Relaxed structures: Fd-3m ZnGa2O4(110) on F-43m BeTe(110)

1 cell of ZnGa2O4(110) on 2 of BeTe(110), with [1-10] along [001]; the film is strained by −4.1% and −4.1% in the plane and +3.6% along its normal. The learned potential PET-MAD placed the film on the substrate, for up to three pairs of terminations. DFT then relaxed up to 6 Å on each side of the interface, with the rest of the substrate held and the rest of the film rigid, and the same atoms of each slab alone.

The interface (20 Be, 28 Ga, 56 O, 20 Te and 14 Zn atoms), relaxed in r2SCAN+rVV10:
138
Lattice="0 5.6448 0 -7.983 0 0 0 0 56" pbc="T T F"
Te -7.978 1.301 7.442
Te -3.986 1.301 7.442
Be -5.982 2.413 8.083
Be -1.99 2.413 8.083
Be -7.981 0.013 9.523
Be -3.989 0.013 9.523
Te -5.985 4.237 9.606
Te -1.993 4.237 9.606
Te -7.981 1.399 11.57
Te -3.989 1.399 11.57
Be -5.985 2.812 11.596
Be -1.994 2.812 11.596
Be -3.991 0 13.566
Be 0 0 13.566
Te -5.987 4.234 13.566
Te -1.996 4.234 13.566
Te -3.991 1.411 15.562
Te 0 1.411 15.562
Be -5.987 2.822 15.562
Be -1.996 2.822 15.562
Be -3.991 0 17.558
Be 0 0 17.558
Te -5.987 4.234 17.558
Te -1.996 4.234 17.558
Te -3.991 1.411 19.554
Te 0 1.411 19.554
Be -5.987 2.822 19.554
Be -1.996 2.822 19.554
Be -7.964 0.001 21.538
Te -5.976 4.239 21.532
Be -3.986 5.636 21.549
Te -1.982 4.236 21.557
Te -7.928 1.39 23.527
Te -3.977 1.42 23.546
Be -1.943 2.762 23.489
Be -5.962 2.873 23.535
Be -7.897 0.017 25.601
Be -4.351 0.184 25.606
Te -5.961 4.121 25.606
Te -1.899 4.069 25.61
O -0.323 0.92 26.804
O -4.064 0.855 27.007
Ga -2.114 0.82 27.102
Zn -1.19 3.704 28.349
Zn -7.282 0.934 28.438
O -2.383 2.182 28.453
Ga -4.329 2.268 28.504
O -6.138 2.426 28.534
O -6.144 5.087 28.605
Ga -4.326 5.196 28.581
O -2.364 5.242 28.564
O -4.274 3.717 29.777
O -4.165 0.934 29.889
Ga -6.292 3.726 29.906
Ga -2.261 0.921 30.047
O -0.35 0.922 30.132
O -0.242 3.73 30.079
Zn -5.231 0.913 31.526
O -2.207 2.205 31.518
Ga -0.261 2.331 31.493
O -6.318 2.477 31.496
Zn -3.35 3.739 31.499
O -6.319 4.995 31.502
Ga -0.261 5.144 31.483
O -2.208 5.275 31.525
O -0.337 0.916 32.86
O -0.202 3.737 32.86
Ga -2.266 0.915 33.015
Ga -6.258 3.739 33.017
O -4.195 0.915 33.172
O -4.328 3.738 33.172
Zn -7.336 0.913 34.541
O -2.319 2.193 34.539
Ga -4.261 2.327 34.541
O -6.204 2.459 34.54
Zn -1.188 3.741 34.541
O -6.2 5.013 34.541
Ga -4.261 5.149 34.541
O -2.323 5.286 34.541
O -4.194 0.915 35.91
O -4.328 3.739 35.91
Ga -2.266 0.916 36.067
Ga -6.257 3.738 36.065
O -0.337 0.916 36.221
O -0.203 3.737 36.221
Zn -5.18 0.919 37.59
O -2.209 2.19 37.59
Ga -0.27 2.326 37.591
O -6.314 2.464 37.59
Zn -3.344 3.736 37.591
O -6.311 5.016 37.589
Ga -0.27 5.149 37.591
O -2.212 5.281 37.59
O -0.337 0.916 38.959
O -0.202 3.737 38.959
Ga -2.266 0.915 39.115
Ga -6.258 3.739 39.116
O -4.195 0.915 39.271
O -4.328 3.738 39.271
Zn -7.336 0.913 40.641
O -2.319 2.193 40.639
Ga -4.261 2.327 40.641
O -6.204 2.459 40.639
Zn -1.188 3.741 40.64
O -6.2 5.013 40.64
Ga -4.261 5.149 40.64
O -2.323 5.286 40.64
O -4.194 0.915 42.009
O -4.328 3.739 42.009
Ga -2.266 0.916 42.166
Ga -6.257 3.738 42.164
O -0.337 0.916 42.321
O -0.203 3.737 42.321
Zn -5.24 0.916 43.642
O -2.211 2.213 43.669
Ga -0.246 2.311 43.685
O -6.308 2.482 43.692
Zn -3.387 3.738 43.703
O -6.308 4.995 43.691
Ga -0.246 5.166 43.685
O -2.211 5.261 43.669
O -0.201 3.738 45.017
Ga -2.264 0.915 45.139
O -0.365 0.915 45.083
O -4.165 0.914 45.267
Ga -6.295 3.741 45.319
O -4.318 3.74 45.449
Zn -1.322 3.735 46.477
Ga -4.393 2.227 46.659
O -2.422 2.254 46.694
O -6.201 2.408 46.688
O -6.201 5.072 46.69
Ga -4.39 5.25 46.663
O -2.417 5.219 46.707
Zn -7.354 0.918 47.074
O -4.093 0.917 48.098
Ga -2.219 0.921 48.074
O -0.552 0.939 48.559

The strained slab of Fd-3m ZnGa2O4(110) alone (28 Ga, 56 O and 14 Zn atoms), relaxed in r2SCAN+rVV10:
98
Lattice="0 5.6448 0 -7.983 0 0 0 0 35.84" pbc="T T F"
O -0.521 0.926 6.96
O -4.061 0.92 7.411
Ga -2.188 0.921 7.44
Zn -7.338 0.92 8.455
Ga -4.365 2.23 8.847
O -2.383 2.259 8.812
O -6.176 2.408 8.831
O -6.176 5.077 8.831
O -2.382 5.224 8.809
Ga -4.365 5.254 8.846
Zn -1.283 3.741 9.02
O -4.287 3.742 10.056
O -4.135 0.919 10.236
Ga -6.265 3.742 10.194
Ga -2.234 0.919 10.37
O -0.331 0.919 10.425
O -0.174 3.741 10.493
O -2.179 2.215 11.84
Ga -0.214 2.315 11.825
O -6.276 2.483 11.819
Zn -3.352 3.741 11.806
O -6.277 5.001 11.82
Ga -0.214 5.168 11.826
O -2.179 5.267 11.84
Zn -5.202 0.919 11.865
O -0.304 0.919 13.188
O -0.17 3.74 13.188
Ga -2.233 0.919 13.343
Ga -6.225 3.742 13.345
O -4.162 0.918 13.5
O -4.296 3.741 13.5
Zn -7.303 0.916 14.869
O -2.287 2.197 14.868
Ga -4.229 2.33 14.869
O -6.171 2.462 14.868
Zn -1.156 3.744 14.869
O -6.168 5.016 14.869
Ga -4.229 5.152 14.869
O -2.29 5.289 14.869
O -4.162 0.918 16.238
O -4.296 3.742 16.238
Ga -2.233 0.919 16.395
Ga -6.225 3.741 16.393
O -0.304 0.919 16.55
O -0.171 3.741 16.549
Zn -5.147 0.922 17.918
O -2.176 2.193 17.919
Ga -0.237 2.33 17.919
O -6.282 2.467 17.919
Zn -3.312 3.739 17.919
O -6.278 5.019 17.917
Ga -0.237 5.152 17.919
O -2.179 5.284 17.918
O -0.304 0.919 19.288
O -0.17 3.74 19.288
Ga -2.233 0.919 19.443
Ga -6.225 3.742 19.445
O -4.162 0.918 19.599
O -4.296 3.741 19.599
Zn -7.303 0.916 20.969
O -2.287 2.197 20.967
Ga -4.229 2.33 20.969
O -6.171 2.462 20.968
Zn -1.156 3.744 20.968
O -6.168 5.016 20.968
Ga -4.229 5.152 20.969
O -2.29 5.289 20.968
O -4.162 0.918 22.337
O -4.296 3.742 22.337
Ga -2.233 0.919 22.494
Ga -6.225 3.741 22.492
O -0.304 0.919 22.649
O -0.171 3.741 22.649
Zn -5.207 0.92 23.97
O -2.179 2.216 23.997
Ga -0.214 2.314 24.014
O -6.276 2.485 24.02
Zn -3.354 3.741 24.031
O -6.276 4.998 24.019
Ga -0.213 5.169 24.013
O -2.178 5.265 23.998
O -0.168 3.741 25.345
O -0.333 0.918 25.411
Ga -2.231 0.918 25.467
O -4.132 0.917 25.596
Ga -6.263 3.744 25.647
O -4.285 3.743 25.778
Zn -1.29 3.738 26.805
Ga -4.36 2.23 26.987
O -2.39 2.257 27.022
O -6.168 2.411 27.016
O -6.168 5.075 27.018
O -2.384 5.222 27.035
Ga -4.358 5.253 26.991
Zn -7.321 0.921 27.402
O -4.06 0.92 28.426
Ga -2.187 0.924 28.402
O -0.519 0.943 28.887
